Relaxed structures: Pm-3n Mo3Si(111) on F-43m NiMnSb(111)

1 cell of Mo3Si(111) on 3 of NiMnSb(111), with [1-10] along [2-1-1]; the film is strained by +4.0% and +4.0% in the plane and −2.7% along its normal. The learned potential PET-MAD placed the film on the substrate, for up to three pairs of terminations. DFT then relaxed up to 6 Å on each side of the interface, with the rest of the substrate held and the rest of the film rigid, and the same atoms of each slab alone.

The interface (12 Mn, 27 Mo, 12 Ni, 12 Sb and 9 Si atoms), relaxed in r2SCAN+rVV10:
72
Lattice="0 7.185 0 -6.2224 -3.5925 0 0 0 38.4" pbc="T T F"
Sb -2.074 -1.198 7.184
Sb -4.148 2.395 7.184
Sb 0 2.395 7.184
Ni -4.148 -2.395 8.031
Ni -2.074 1.198 8.031
Ni 0 4.79 8.031
Mn -4.148 0 8.877
Mn 0 0 8.877
Mn -2.074 3.593 8.877
Sb -4.148 -2.395 10.571
Sb -2.074 1.198 10.571
Sb 0 4.79 10.571
Ni -4.148 0 11.418
Ni 0 0 11.418
Ni -2.074 3.593 11.418
Mn -2.074 -1.198 12.264
Mn -4.148 2.395 12.264
Mn 0 2.395 12.264
Sb -4.148 0 13.958
Sb 0 0 13.958
Sb -2.074 3.593 13.958
Ni -2.088 -1.185 14.83
Ni -4.13 2.402 14.83
Ni -0.004 2.376 14.83
Mn -6.222 1.197 15.551
Mn -4.148 -2.395 15.675
Mn -2.074 1.198 15.698
Sb -6.214 -1.282 17.394
Sb -2.15 -1.159 17.394
Sb -4.077 2.446 17.394
Ni -6.221 1.199 17.945
Ni -4.148 -2.392 18.396
Ni -2.073 1.2 18.595
Mn -4.247 0.155 19.045
Mn -1.891 3.606 19.045
Mn -0.082 7.024 19.045
Si -6.221 1.2 20.172
Mo -5.761 -1.625 20.466
Mo -2.675 -1.377 20.465
Mo -4.005 3.016 20.466
Si -2.073 1.201 21.073
Mo -4.653 0.223 21.862
Mo -6.161 3.045 21.863
Mo -1.627 3.921 21.861
Si -4.146 -2.393 22.483
Mo -2.077 -0.559 23.195
Mo -3.594 2.082 23.192
Mo -0.546 2.076 23.191
Si -6.222 1.201 23.853
Mo -5.683 -3.281 24.562
Mo -4.148 -0.618 24.559
Mo -2.611 3.904 24.559
Si -2.071 1.2 25.234
Mo -4.67 2.094 25.92
Mo 0 3.005 25.921
Mo -1.548 5.688 25.92
Si -4.145 -2.389 26.604
Mo -3.634 0.291 27.277
Mo -0.504 0.301 27.277
Mo -2.079 3.008 27.279
Si -6.218 1.202 28.016
Mo -5.677 -1.479 28.679
Mo -4.174 3.01 28.68
Mo -2.589 5.661 28.679
Si -2.072 1.2 29.188
Mo -4.566 0.406 30.025
Mo -1.514 3.756 30.023
Mo -0.136 6.622 30.026
Si -4.143 -2.386 30.694
Mo -2.364 -0.488 31.14
Mo -0.457 1.789 31.136
Mo -3.4 2.3 31.134

The strained slab of Pm-3n Mo3Si(111) alone (27 Mo and 9 Si atoms), relaxed in r2SCAN+rVV10:
36
Lattice="0 7.185 0 -6.2224 -3.5925 0 0 0 25.6" pbc="T T F"
Si -0.002 4.797 7.202
Mo -5.774 -1.588 7.866
Mo -2.631 -1.379 7.866
Mo -4.029 2.98 7.864
Si -2.074 1.206 8.419
Mo -4.702 0.194 9.013
Mo -6.11 3.027 9.014
Mo -1.634 3.982 9.017
Si -4.145 -2.39 9.766
Mo -2.083 -0.569 10.405
Mo -3.611 2.097 10.406
Mo -0.53 2.08 10.403
Si 0 4.797 11.059
Mo -5.7 -3.278 11.783
Mo -4.139 -0.6 11.785
Mo -2.606 3.892 11.785
Si -2.071 1.203 12.457
Mo -4.67 2.096 13.143
Mo -0.001 3.007 13.144
Mo -1.548 5.69 13.142
Si -4.146 -2.387 13.827
Mo -3.634 0.293 14.5
Mo -0.504 0.303 14.5
Mo -2.08 3.01 14.501
Si -6.219 1.205 15.239
Mo -5.677 -1.477 15.901
Mo -4.175 3.012 15.902
Mo -2.589 5.663 15.902
Si -2.073 1.202 16.41
Mo -4.567 0.408 17.247
Mo -1.514 3.759 17.245
Mo -0.137 6.624 17.249
Si -4.144 -2.384 17.917
Mo -2.364 -0.485 18.363
Mo -0.458 1.791 18.358
Mo -3.4 2.302 18.357

The interface (12 Mn, 27 Mo, 12 Ni, 12 Sb and 9 Si atoms), relaxed in r2SCAN+rVV10:
72
Lattice="0 7.185 0 -6.2224 -3.5925 0 0 0 38.4" pbc="T T F"
Sb -2.074 -1.198 6.821
Sb -4.148 2.395 6.821
Sb 0 2.395 6.821
Ni -4.148 -2.395 7.668
Ni -2.074 1.198 7.668
Ni 0 4.79 7.668
Mn -4.148 0 8.514
Mn 0 0 8.514
Mn -2.074 3.593 8.514
Sb -4.148 -2.395 10.208
Sb -2.074 1.198 10.208
Sb 0 4.79 10.208
Ni -4.148 0 11.055
Ni 0 0 11.055
Ni -2.074 3.593 11.055
Mn -2.074 -1.198 11.901
Mn -4.148 2.395 11.901
Mn 0 2.395 11.901
Sb -4.148 0 13.595
Sb 0 0 13.595
Sb -2.074 3.593 13.595
Ni -2.074 -1.198 14.45
Ni -4.149 2.395 14.449
Ni 0 2.396 14.475
Mn -4.154 -2.392 15.278
Mn -2.068 1.201 15.277
Mn 0.001 4.784 15.277
Sb -2.077 -1.197 16.998
Sb -4.15 2.396 16.993
Sb -0.004 2.396 17.087
Ni -4.174 -2.377 17.835
Ni -2.052 1.209 17.832
Ni -0.007 4.765 17.833
Mn -4.001 0.07 18.769
Mn -2.211 3.689 18.768
Mn -0.02 7.023 18.767
Mo -4.78 -2.142 20.261
Mo -6.13 0.531 20.262
Mo -1.55 1.617 20.262
Si -4.152 2.4 20.865
Mo -3.641 -0.35 21.537
Mo -0.568 -0.261 21.536
Mo -2.03 4.221 21.535
Si -0.006 2.4 22.283
Mo -5.691 1.526 22.916
Mo -2.631 1.506 22.916
Mo -4.143 4.168 22.916
Si -2.079 -1.193 23.575
Mo -4.674 -0.295 24.276
Mo -0.006 0.604 24.276
Mo -1.559 3.297 24.274
Si -4.155 2.4 24.971
Mo -3.63 -2.089 25.628
Mo -2.08 0.597 25.627
Mo -0.53 5.1 25.629
Si -0.006 2.4 26.314
Mo -4.163 0.599 26.993
Mo -5.707 3.309 26.994
Mo -2.589 3.29 26.994
Si -2.083 -1.192 27.711
Mo -4.676 -2.084 28.372
Mo -1.553 1.502 28.37
Mo -0.01 4.188 28.368
Si -4.155 2.4 28.985
Mo -3.63 -0.198 29.762
Mo -2.162 4.153 29.761
Mo -0.449 6.839 29.761
Si -0.008 2.401 30.341
Mo -5.625 1.407 30.915
Mo -2.563 1.629 30.916
Mo -4.277 4.156 30.912
Si -2.082 -1.191 31.533

The strained slab of Pm-3n Mo3Si(111) alone (27 Mo and 9 Si atoms), relaxed in r2SCAN+rVV10:
36
Lattice="0 7.185 0 -6.2224 -3.5925 0 0 0 25.6" pbc="T T F"
Mo -4.834 -2.256 7.261
Mo -6.007 0.537 7.265
Mo -1.624 1.722 7.263
Si -4.155 2.396 7.694
Mo -3.722 -0.396 8.3
Mo -0.57 -0.168 8.304
Mo -1.957 4.175 8.302
Si -0.008 2.4 9.197
Mo -5.7 1.526 9.726
Mo -2.631 1.501 9.73
Mo -4.146 4.171 9.727
Si -2.08 -1.196 10.35
Mo -4.664 -0.279 11.119
Mo -0.002 0.587 11.12
Mo -1.582 3.295 11.117
Si -4.158 2.4 11.798
Mo -3.633 -2.09 12.457
Mo -2.084 0.596 12.456
Mo -0.534 5.099 12.457
Si -0.01 2.399 13.142
Mo -4.167 0.598 13.822
Mo -5.711 3.308 13.822
Mo -2.593 3.289 13.822
Si -2.087 -1.193 14.54
Mo -4.68 -2.085 15.2
Mo -1.556 1.501 15.199
Mo -0.014 4.187 15.197
Si -4.159 2.399 15.814
Mo -3.634 -0.199 16.591
Mo -2.165 4.152 16.589
Mo -0.452 6.838 16.589
Si -0.012 2.4 17.17
Mo -5.628 1.406 17.744
Mo -2.567 1.628 17.745
Mo -4.281 4.155 17.74
Si -2.085 -1.192 18.361
